Relaxed structures: Fm-3m Au(111) on P-421m BaTe3(100)

14 cells of Au(111) on 3 of BaTe3(100), with [2-31] along [010]; the film is strained by +3.6% and −0.3% in the plane and −2.2% along its normal. The learned potential PET-MAD placed the film on the substrate, for up to three pairs of terminations. DFT then relaxed up to 6 Å on each side of the interface, with the rest of the substrate held and the rest of the film rigid, and the same atoms of each slab alone.

The interface (Au70Ba18Te54), relaxed in r2SCAN+rVV10:
142
Lattice="0 7.9709 0 -13.2792 0 0 0 0 48" pbc="T T F"
Te -11.101 1.982 6.827
Te -6.675 1.982 6.827
Te -2.248 1.982 6.827
Te -9.348 0.34 8.264
Te -4.922 0.34 8.264
Te -0.496 0.34 8.264
Ba -13.275 3.974 8.826
Ba -8.849 3.974 8.826
Ba -4.423 3.974 8.826
Te -11.026 6.573 9.887
Te -6.599 6.573 9.887
Te -2.173 6.573 9.887
Te -11.057 2.357 10.953
Te -6.63 2.357 10.953
Te -2.204 2.357 10.953
Ba -8.853 0 12.502
Ba -4.426 0 12.502
Ba 0 0 12.502
Te -12.742 3.985 12.502
Te -8.316 3.985 12.502
Te -3.889 3.985 12.502
Te -11.082 5.586 14.103
Te -6.655 5.586 14.103
Te -2.229 5.586 14.103
Te -11.05 1.601 14.887
Te -6.624 1.601 14.887
Te -2.197 1.601 14.887
Te -9.39 0 16.487
Te -4.964 0 16.487
Te -0.537 0 16.487
Ba -8.853 3.985 16.487
Ba -4.426 3.985 16.487
Ba 0 3.985 16.487
Te -11.05 6.37 18.088
Te -6.624 6.37 18.088
Te -2.197 6.37 18.088
Te -11.082 2.385 18.872
Te -6.655 2.385 18.872
Te -2.229 2.385 18.872
Ba -8.853 0 20.473
Ba -4.426 0 20.473
Ba 0 0 20.473
Te -12.742 3.985 20.473
Te -8.316 3.985 20.473
Te -3.889 3.985 20.473
Te -11.082 5.586 22.074
Te -6.655 5.586 22.074
Te -2.229 5.586 22.074
Te -11.05 1.601 22.858
Te -6.624 1.601 22.858
Te -2.197 1.601 22.858
Te -9.39 0 24.458
Te -4.964 0 24.458
Te -0.537 0 24.458
Ba -8.853 3.985 24.458
Ba -4.426 3.985 24.458
Ba 0 3.985 24.458
Te -11.057 6.373 26.077
Te -6.631 6.378 26.091
Te -2.241 6.371 26.099
Te -2.105 2.282 26.672
Te -7.012 2.243 26.829
Te -11.021 2.334 26.914
Te -3.855 3.918 28.024
Te -13.01 3.765 28.207
Ba -0.015 0.147 28.405
Ba -4.505 0.391 28.368
Te -8.423 3.886 28.551
Ba -8.849 7.803 28.563
Te -6.212 5.306 29.707
Te -11.325 5.643 29.755
Te -2.415 6.133 30.055
Au -11.612 0.167 31.722
Au -6.111 1.248 31.671
Au -3.241 1.645 31.745
Au -0.237 2.314 31.738
Au -8.911 0.758 31.769
Au -10.776 2.894 31.849
Au -8 3.433 31.834
Au -5.127 3.861 31.839
Au -1.109 7.666 31.837
Au -2.258 4.227 31.908
Au -7.111 6.565 31.903
Au -4.301 7.004 31.858
Au -12.792 5.132 31.972
Au -9.753 5.776 31.961
Au -6.72 4.672 34.133
Au -3.895 5.204 34.11
Au -2.898 0.039 34.174
Au -0.033 0.652 34.19
Au -10.489 1.234 34.199
Au -7.619 1.83 34.189
Au -4.793 2.362 34.172
Au -1.954 2.838 34.207
Au -12.408 3.496 34.209
Au -9.549 4.072 34.203
Au -1.076 5.784 34.158
Au -11.476 6.396 34.178
Au -8.616 6.977 34.221
Au -5.754 7.524 34.2
Au -7.356 0.121 36.486
Au -4.51 0.691 36.486
Au -1.664 1.26 36.486
Au -12.098 1.829 36.486
Au -9.253 2.399 36.486
Au -6.407 2.968 36.486
Au -3.562 3.537 36.486
Au -0.716 4.107 36.486
Au -11.15 4.676 36.486
Au -8.304 5.245 36.486
Au -5.459 5.815 36.486
Au -2.613 6.384 36.486
Au -13.047 6.953 36.486
Au -10.201 7.523 36.486
Au -11.791 0.138 38.798
Au -8.945 0.708 38.798
Au -6.1 1.277 38.798
Au -3.254 1.846 38.798
Au -0.408 2.416 38.798
Au -10.842 2.985 38.798
Au -7.997 3.554 38.798
Au -5.151 4.124 38.798
Au -2.305 4.693 38.798
Au -12.739 5.262 38.798
Au -9.894 5.832 38.798
Au -7.048 6.401 38.798
Au -4.203 6.97 38.798
Au -1.357 7.54 38.798
Au -2.946 0.15 41.162
Au -0.1 0.719 41.162
Au -10.534 1.288 41.162
Au -7.688 1.858 41.162
Au -4.843 2.427 41.162
Au -1.997 2.997 41.162
Au -12.431 3.566 41.162
Au -9.585 4.135 41.162
Au -6.74 4.705 41.162
Au -3.894 5.274 41.162
Au -1.049 5.843 41.162
Au -11.482 6.413 41.162
Au -8.637 6.982 41.162
Au -5.791 7.551 41.162

The strained slab of Fm-3m Au(111) alone (Au70), relaxed in r2SCAN+rVV10:
70
Lattice="0 7.9709 0 -13.2792 0 0 0 0 22.4" pbc="T T F"
Au -11.769 0.035 6.558
Au -8.923 0.604 6.558
Au -6.077 1.175 6.558
Au -3.232 1.746 6.558
Au -0.387 2.314 6.558
Au -10.82 2.881 6.558
Au -7.974 3.452 6.559
Au -5.13 4.023 6.558
Au -2.284 4.592 6.558
Au -12.718 5.159 6.558
Au -9.873 5.728 6.558
Au -7.028 6.301 6.558
Au -4.181 6.869 6.558
Au -1.335 7.438 6.558
Au -2.941 0.063 8.894
Au -0.095 0.631 8.894
Au -10.528 1.2 8.894
Au -7.683 1.769 8.894
Au -4.838 2.34 8.894
Au -1.992 2.909 8.894
Au -12.425 3.478 8.894
Au -9.58 4.047 8.894
Au -6.735 4.618 8.894
Au -3.889 5.187 8.894
Au -1.044 5.756 8.894
Au -11.478 6.324 8.894
Au -8.633 6.894 8.894
Au -5.786 7.463 8.894
Au -7.382 0.088 11.2
Au -4.537 0.657 11.2
Au -1.691 1.227 11.2
Au -12.125 1.796 11.2
Au -9.279 2.365 11.2
Au -6.434 2.935 11.2
Au -3.588 3.504 11.2
Au -0.743 4.074 11.2
Au -11.176 4.643 11.2
Au -8.331 5.212 11.2
Au -5.485 5.782 11.2
Au -2.64 6.351 11.2
Au -13.073 6.92 11.2
Au -10.228 7.49 11.2
Au -11.817 0.105 13.512
Au -8.972 0.674 13.512
Au -6.126 1.244 13.512
Au -3.281 1.813 13.512
Au -0.435 2.382 13.512
Au -10.869 2.952 13.512
Au -8.023 3.521 13.512
Au -5.178 4.09 13.512
Au -2.332 4.66 13.512
Au -12.766 5.229 13.512
Au -9.92 5.798 13.512
Au -7.075 6.368 13.512
Au -4.229 6.937 13.512
Au -1.384 7.506 13.512
Au -2.973 0.117 15.876
Au -0.127 0.686 15.876
Au -10.561 1.255 15.876
Au -7.715 1.825 15.876
Au -4.87 2.394 15.876
Au -2.024 2.963 15.876
Au -12.458 3.533 15.876
Au -9.612 4.102 15.876
Au -6.766 4.671 15.876
Au -3.921 5.241 15.876
Au -1.075 5.81 15.876
Au -11.509 6.379 15.876
Au -8.664 6.949 15.876
Au -5.818 7.518 15.876
